Relaxed structures: CuZn(110) on PbWO4(101) (scheelite structure)

The metal film is strained to fit the substrate, and the learned potential PET-MAD placed it. DFT then relaxed the substrate's upper half and the film's two nearest planes, with the rest of the film rigid.

The interface (24 Cu, 32 O, 8 Pb, 8 W and 24 Zn atoms), relaxed in r2SCAN+rVV10:
96
Lattice="2.0925 5.0349 0 -12.1148 5.0349 0 0 0 28.4705" pbc="T T F"
O -6.89 3.898 5.5
O 0.214 3.898 5.5
Pb -4.394 4.64 5.634
Pb -9.405 9.675 5.634
O -2.516 3.131 6.036
O -7.527 8.166 6.036
O -9.449 5.927 6.412
O -2.346 5.927 6.412
W -0.858 3.158 6.676
W -5.869 8.193 6.676
O -0.282 1.444 6.915
O -5.293 6.479 6.915
O -4.953 3.486 7.589
O -9.964 8.52 7.589
W -9.384 6.827 7.921
W -2.28 6.827 7.921
O -7.85 4.036 8.241
O -0.746 4.036 8.241
O -2.745 1.899 8.644
O -7.756 6.934 8.644
O -10.404 5.908 9.067
O -3.301 5.908 9.067
Pb -0.826 0.343 9.182
Pb -5.837 5.378 9.182
Pb -9.292 3.915 10.408
Pb -2.22 3.88 10.394
O -4.797 3.317 10.516
O -9.779 8.359 10.491
O -0.336 2.258 10.892
O -5.349 7.277 10.935
O -0.217 5.074 11.393
O -7.334 5.123 11.5
W -10.821 7.458 11.622
W -3.717 7.435 11.663
O -10.153 5.819 11.966
O -3.037 5.794 11.979
O -7.739 7.788 12.636
O -2.837 2.597 12.661
W -0.157 5.964 12.948
W -7.191 6.109 12.989
O 1.335 3.328 13.144
O -5.78 3.317 13.18
O -0.59 1.085 13.538
O -5.521 6.177 13.594
Pb -10.903 4.563 13.919
Pb -3.814 4.501 13.959
O -1.151 5.19 14.228
O -8.192 5.508 14.335
Zn -1.294 4.852 16.317
Cu -7.944 6.043 16.462
Zn -5.362 6.501 16.533
Zn -2.37 2.347 16.64
Zn -6.407 3.946 16.617
Cu 0.152 2.744 16.734
Zn -9.437 8.155 16.682
Cu -6.905 8.547 16.722
Cu -3.883 4.412 16.753
Cu 1.205 5.256 16.767
Zn -10.483 5.686 16.753
Cu -2.83 6.929 16.758
Cu -1.448 3.446 18.732
Zn -8.039 4.669 18.708
Cu -0.44 5.905 18.712
Zn -7.012 7.12 18.719
Zn 0.026 1.314 18.812
Zn -3.994 2.976 18.806
Zn 1.094 3.817 18.8
Cu -5.494 5.073 18.768
Zn -2.952 5.501 18.783
Cu -9.529 6.754 18.814
Cu -4.48 7.591 18.786
Cu -8.479 9.257 18.807
Zn -1.499 1.937 20.857
Zn -5.538 3.615 20.857
Cu -2.995 4.035 20.857
Zn -0.453 4.455 20.857
Zn -9.576 5.294 20.857
Cu -7.033 5.713 20.857
Zn -4.491 6.133 20.857
Cu -1.949 6.552 20.857
Cu -11.072 7.392 20.857
Zn -8.53 7.811 20.857
Cu -5.987 8.231 20.857
Cu -10.025 9.909 20.857
Zn -3.518 2.776 22.912
Cu -0.976 3.196 22.912
Zn -7.557 4.455 22.912
Cu -5.014 4.874 22.912
Zn -2.472 5.294 22.912
Cu 0.07 5.713 22.912
Zn -11.595 6.133 22.912
Cu -9.053 6.553 22.912
Zn -6.51 6.972 22.912
Cu -3.968 7.392 22.912
Zn -10.549 8.65 22.912
Cu -8.006 9.07 22.912

The strained film alone (24 Cu and 24 Zn atoms), relaxed in r2SCAN+rVV10:
48
Lattice="2.0925 5.0349 0 -12.1148 5.0349 0 0 0 28.4705" pbc="T T F"
Zn -2.421 2.323 16.597
Zn -6.457 3.995 16.589
Zn -1.381 4.843 16.566
Zn -10.507 5.678 16.61
Zn -5.412 6.517 16.585
Zn -9.456 8.199 16.594
Cu 0.113 2.748 16.738
Cu -3.923 4.421 16.734
Cu 1.158 5.261 16.74
Cu -2.879 6.943 16.735
Cu -6.918 8.616 16.742
Cu -7.964 6.1 16.75
Zn 0.043 1.298 18.785
Zn -3.999 2.976 18.784
Cu -1.465 3.4 18.765
Zn 1.089 3.813 18.784
Zn -8.03 4.653 18.784
Cu -5.498 5.078 18.768
Zn -2.946 5.492 18.774
Cu -0.418 5.917 18.768
Cu -9.531 6.752 18.757
Zn -6.987 7.17 18.78
Cu -4.454 7.592 18.771
Cu -8.493 9.275 18.774
Zn -1.499 1.937 20.857
Zn -5.538 3.615 20.857
Cu -2.995 4.035 20.857
Zn -0.453 4.455 20.857
Zn -9.576 5.294 20.857
Cu -7.033 5.713 20.857
Zn -4.491 6.133 20.857
Cu -1.949 6.552 20.857
Cu -11.072 7.392 20.857
Zn -8.53 7.811 20.857
Cu -5.987 8.231 20.857
Cu -10.025 9.909 20.857
Zn -3.518 2.776 22.912
Cu -0.976 3.196 22.912
Zn -7.557 4.455 22.912
Cu -5.014 4.874 22.912
Zn -2.472 5.294 22.912
Cu 0.07 5.713 22.912
Zn -11.595 6.133 22.912
Cu -9.053 6.553 22.912
Zn -6.51 6.972 22.912
Cu -3.968 7.392 22.912
Zn -10.549 8.65 22.912
Cu -8.006 9.07 22.912

The substrate's slab alone (32 O, 8 Pb and 8 W atoms), relaxed in r2SCAN+rVV10:
48
Lattice="2.0925 5.0349 0 -12.1148 5.0349 0 0 0 28.4705" pbc="T T F"
O -6.89 3.898 5.5
O 0.214 3.898 5.5
Pb -4.394 4.64 5.634
Pb -9.405 9.675 5.634
O -2.516 3.131 6.036
O -7.527 8.166 6.036
O -9.449 5.927 6.412
O -2.346 5.927 6.412
W -0.858 3.158 6.676
W -5.869 8.193 6.676
O -0.282 1.444 6.915
O -5.293 6.479 6.915
O -4.953 3.486 7.589
O -9.964 8.52 7.589
W -9.384 6.827 7.921
W -2.28 6.827 7.921
O -7.85 4.036 8.241
O -0.746 4.036 8.241
O -2.745 1.899 8.644
O -7.756 6.934 8.644
O -10.404 5.908 9.067
O -3.301 5.908 9.067
Pb -0.826 0.343 9.182
Pb -5.837 5.378 9.182
Pb -9.306 3.912 10.389
Pb -2.202 3.912 10.389
O -4.782 3.238 10.479
O -9.793 8.273 10.479
O -0.352 2.3 10.931
O -5.363 7.335 10.931
O -7.333 5.199 11.332
O -0.23 5.199 11.332
W -10.826 7.417 11.645
W -3.722 7.417 11.645
O -10.252 5.724 11.99
O -3.148 5.724 11.99
O -2.772 2.765 12.655
O -7.783 7.8 12.655
W -2.192 1.058 12.89
W -7.203 6.093 12.89
O -5.709 3.324 13.133
O -10.721 8.359 13.133
O -0.526 1.087 13.52
O -5.537 6.122 13.52
Pb -10.817 4.576 13.933
Pb -3.713 4.576 13.933
O -8.264 5.353 14.068
O -1.161 5.353 14.069

The strained film alone (24 Cu and 24 Zn atoms), relaxed in r2SCAN+rVV10:
48
Lattice="2.0925 5.0349 0 -12.1148 5.0349 0 0 0 28.4705" pbc="T T F"
Zn -1.615 2.388 16.07
Zn -5.653 4.066 16.07
Zn -0.568 4.905 16.07
Zn -9.691 5.745 16.07
Zn -4.607 6.584 16.07
Zn -8.645 8.262 16.07
Cu -0.119 0.29 16.203
Cu -4.157 1.968 16.203
Cu 0.928 2.808 16.203
Cu -8.195 3.647 16.203
Cu -3.111 4.486 16.203
Cu -7.149 6.164 16.203
Cu -2.136 1.129 18.248
Cu -6.174 2.807 18.248
Cu -1.09 3.646 18.248
Cu -10.212 4.485 18.248
Cu -5.128 5.324 18.248
Cu -9.166 7.003 18.248
Zn 0.406 1.548 18.277
Zn -3.632 3.226 18.277
Zn 1.453 4.065 18.277
Zn -7.67 4.905 18.277
Zn -2.586 5.744 18.277
Zn -6.624 7.422 18.277
Cu -0.115 0.289 20.366
Cu -4.153 1.968 20.366
Zn -1.611 2.387 20.366
Cu 0.932 2.807 20.366
Cu -8.191 3.646 20.366
Zn -5.649 4.066 20.366
Cu -3.107 4.485 20.366
Zn -0.564 4.905 20.366
Zn -9.687 5.744 20.366
Cu -7.145 6.163 20.366
Zn -4.603 6.583 20.366
Zn -8.641 8.261 20.366
Cu -2.134 1.129 22.421
Zn 0.409 1.548 22.421
Cu -6.172 2.807 22.421
Zn -3.63 3.227 22.421
Cu -1.087 3.646 22.421
Zn 1.455 4.066 22.421
Cu -10.21 4.485 22.421
Zn -7.668 4.905 22.421
Cu -5.126 5.324 22.421
Zn -2.583 5.744 22.421
Cu -9.164 7.003 22.421
Zn -6.622 7.422 22.421
